Relaxed surfaces of Mg4Ta2O9 (P-3c1)

Miller indices refer to the conventional cell with roughly a = 5.2 Å, c = 14.0 Å. A slab's termination, or an adsorbate's site, needn't be the most stable one. Unless it was free, the lattice is the bulk crystal's, which may come from another functional.

A (10-12) slab (16 Mg, 36 O and 8 Ta atoms), relaxed in r2SCAN:
60
Lattice="5.1557 0 0 0 16.6304 0 0 0 23.553" pbc="T T F"
O 1.628 5.207 7.541
O 0.95 13.522 7.541
Mg 0.043 6.103 8.221
Mg 2.535 14.418 8.221
O 4.302 4.329 8.611
O 3.432 12.644 8.611
O 3.488 6.986 8.762
O 4.246 15.301 8.762
Ta 2.64 5.115 9.053
Ta 5.093 13.43 9.053
Mg 0.071 3.024 9.739
Mg 2.507 11.339 9.739
O 0.696 1.079 9.759
O 1.128 6.473 9.817
O 1.882 9.394 9.759
O 1.45 14.788 9.817
O 1.916 3.589 10.027
O 0.662 11.904 10.027
Ta 2.604 7.771 10.428
Ta 5.13 16.086 10.428
Mg 2.442 1.754 10.608
Mg 0.136 10.07 10.608
O 3.33 5.783 11.002
O 4.403 14.098 11.002
O 3.432 0.089 11.087
O 4.301 8.405 11.087
O 4.203 2.82 11.419
O 3.531 11.135 11.419
Mg 0.044 6.359 11.535
Mg 2.534 14.674 11.535
Mg 2.622 4.201 12.018
Mg 5.112 12.517 12.018
O 1.625 7.741 12.134
O 0.953 16.056 12.134
O 1.723 2.156 12.466
O 0.854 10.471 12.466
O 0.752 4.778 12.551
O 1.826 13.093 12.551
Mg 2.714 0.491 12.945
Mg 5.02 8.806 12.945
Ta 0.026 2.79 13.125
Ta 2.552 11.105 13.125
O 4.494 6.972 13.526
O 3.24 15.287 13.526
O 3.705 4.088 13.736
O 4.028 12.403 13.736
O 4.46 1.166 13.794
Mg 2.649 7.536 13.814
O 3.274 9.481 13.794
Mg 5.085 15.852 13.814
Ta 0.062 5.446 14.5
Ta 2.515 13.761 14.5
O 0.91 3.575 14.791
O 1.668 11.89 14.791
O 1.724 6.232 14.942
O 0.854 14.547 14.942
Mg 2.62 4.458 15.332
Mg 5.113 12.773 15.332
O 4.206 5.354 16.012
O 3.528 13.669 16.012

A (10-12) slab with OH added as an adsorbate (1 H, 16 Mg, 37 O and 8 Ta atoms, net moment 1 μB), relaxed in r2SCAN with the first 38 atoms held:
62
Lattice="5.1557 0 0 0 16.6304 0 0 0 23.553" pbc="T T F"
O 1.628 5.207 6.291
O 0.95 13.522 6.291
Mg 0.043 6.103 6.971
Mg 2.535 14.418 6.971
O 4.302 4.329 7.361
O 3.432 12.644 7.361
O 3.488 6.986 7.512
O 4.246 15.301 7.512
Ta 2.64 5.115 7.803
Ta 5.093 13.43 7.803
O 0.696 1.079 8.509
Mg 0.071 3.024 8.489
O 1.882 9.394 8.509
Mg 2.507 11.339 8.489
O 1.128 6.473 8.567
O 1.45 14.788 8.567
O 1.916 3.589 8.777
O 0.662 11.904 8.777
Ta 2.604 7.771 9.178
Ta 5.13 16.086 9.178
Mg 2.442 1.754 9.358
Mg 0.136 10.07 9.358
O 3.432 0.089 9.837
O 3.33 5.783 9.752
O 4.301 8.405 9.837
O 4.403 14.098 9.752
O 4.203 2.82 10.169
O 3.531 11.135 10.169
Mg 0.044 6.359 10.285
Mg 2.534 14.674 10.285
Mg 2.622 4.201 10.768
Mg 5.112 12.517 10.768
O 1.625 7.741 10.884
O 0.953 16.056 10.884
O 1.723 2.156 11.216
O 0.854 10.471 11.216
O 0.752 4.778 11.301
O 1.826 13.093 11.301
Mg 5.029 8.804 11.694
Mg 2.618 0.462 11.86
Ta 0.019 2.746 11.851
Ta 2.563 11.078 11.878
O 4.501 6.974 12.273
O 3.369 15.217 12.281
O 4.356 1.226 12.504
O 3.718 4.122 12.48
O 3.281 9.455 12.541
O 4.039 12.35 12.486
Mg 2.651 7.525 12.558
Mg 0.054 15.988 12.716
Ta 0.052 5.447 13.25
Ta 2.567 13.76 13.236
O 1.556 0.432 13.542
O 0.921 3.607 13.525
O 1.694 11.835 13.53
O 1.727 6.227 13.686
O 0.875 14.426 13.698
Mg 2.63 4.454 14.074
Mg 5.137 12.709 14.08
H 1.893 0.295 14.429
O 4.21 5.351 14.78
O 3.544 13.6 14.778

A (10-12) slab with OH added as an adsorbate (1 H, 16 Mg, 37 O and 8 Ta atoms, net moment 1 μB), relaxed in HSE06+D4 with the first 38 atoms held:
62
Lattice="5.1557 0 0 0 16.6304 0 0 0 23.553" pbc="T T F"
O 1.628 5.207 6.291
O 0.95 13.522 6.291
Mg 0.043 6.103 6.971
Mg 2.535 14.418 6.971
O 4.302 4.329 7.361
O 3.432 12.644 7.361
O 3.488 6.986 7.512
O 4.246 15.301 7.512
Ta 2.64 5.115 7.803
Ta 5.093 13.43 7.803
O 0.696 1.079 8.509
Mg 0.071 3.024 8.489
O 1.882 9.394 8.509
Mg 2.507 11.339 8.489
O 1.128 6.473 8.567
O 1.45 14.788 8.567
O 1.916 3.589 8.777
O 0.662 11.904 8.777
Ta 2.604 7.771 9.178
Ta 5.13 16.086 9.178
Mg 2.442 1.754 9.358
Mg 0.136 10.07 9.358
O 3.432 0.089 9.837
O 3.33 5.783 9.752
O 4.301 8.405 9.837
O 4.403 14.098 9.752
O 4.203 2.82 10.169
O 3.531 11.135 10.169
Mg 0.044 6.359 10.285
Mg 2.534 14.674 10.285
Mg 2.622 4.201 10.768
Mg 5.112 12.517 10.768
O 1.625 7.741 10.884
O 0.953 16.056 10.884
O 1.723 2.156 11.216
O 0.854 10.471 11.216
O 0.752 4.778 11.301
O 1.826 13.093 11.301
Mg 4.981 8.882 11.683
Ta 5.143 2.675 11.797
Mg 2.554 0.414 11.886
Ta 2.543 11.131 11.88
O 4.494 7.016 12.283
O 3.368 15.227 12.297
O 4.294 1.233 12.472
O 3.78 4.128 12.486
Mg 2.638 7.616 12.546
O 3.272 9.482 12.541
O 4.041 12.358 12.476
Mg 0.056 15.968 12.72
Ta 0.069 5.52 13.19
Ta 2.579 13.763 13.241
O 1.032 3.652 13.408
O 1.456 0.555 13.524
O 1.698 11.831 13.525
O 1.77 6.222 13.635
O 0.901 14.438 13.698
Mg 2.716 4.509 14.078
Mg 5.154 12.73 14.054
H 1.838 0.265 14.35
O 4.327 5.323 14.763
O 3.563 13.599 14.764

A (10-12) slab (16 Mg, 36 O and 8 Ta atoms), relaxed in HSE06+D4 with the first 38 atoms held:
60
Lattice="5.1557 0 0 0 16.6304 0 0 0 23.553" pbc="T T F"
O 1.628 5.207 6.291
O 0.95 13.522 6.291
Mg 0.043 6.103 6.971
Mg 2.535 14.418 6.971
O 4.302 4.329 7.361
O 3.432 12.644 7.361
O 3.488 6.986 7.512
O 4.246 15.301 7.512
Ta 2.64 5.115 7.803
Ta 5.093 13.43 7.803
O 0.696 1.079 8.509
Mg 0.071 3.024 8.489
O 1.882 9.394 8.509
Mg 2.507 11.339 8.489
O 1.128 6.473 8.567
O 1.45 14.788 8.567
O 1.916 3.589 8.777
O 0.662 11.904 8.777
Ta 2.604 7.771 9.178
Ta 5.13 16.086 9.178
Mg 2.442 1.754 9.358
Mg 0.136 10.07 9.358
O 3.432 0.089 9.837
O 3.33 5.783 9.752
O 4.301 8.405 9.837
O 4.403 14.098 9.752
O 4.203 2.82 10.169
O 3.531 11.135 10.169
Mg 0.044 6.359 10.285
Mg 2.534 14.674 10.285
Mg 2.622 4.201 10.768
Mg 5.112 12.517 10.768
O 1.625 7.741 10.884
O 0.953 16.056 10.884
O 1.723 2.156 11.216
O 0.854 10.471 11.216
O 0.752 4.778 11.301
O 1.826 13.093 11.301
Mg 2.716 0.491 11.685
Mg 5.018 8.806 11.685
Ta 0.027 2.788 11.866
Ta 2.551 11.103 11.866
O 4.494 6.972 12.263
O 3.239 15.288 12.263
O 4.462 1.17 12.53
O 3.714 4.089 12.469
Mg 2.653 7.537 12.55
O 3.272 9.485 12.53
O 4.019 12.404 12.469
Mg 5.08 15.852 12.55
Ta 0.063 5.445 13.229
Ta 2.515 13.761 13.229
O 0.91 3.58 13.523
O 1.668 11.895 13.523
O 1.721 6.23 13.663
O 0.856 14.546 13.663
Mg 2.621 4.462 14.053
Mg 5.113 12.778 14.053
O 4.202 5.355 14.733
O 3.531 13.67 14.733
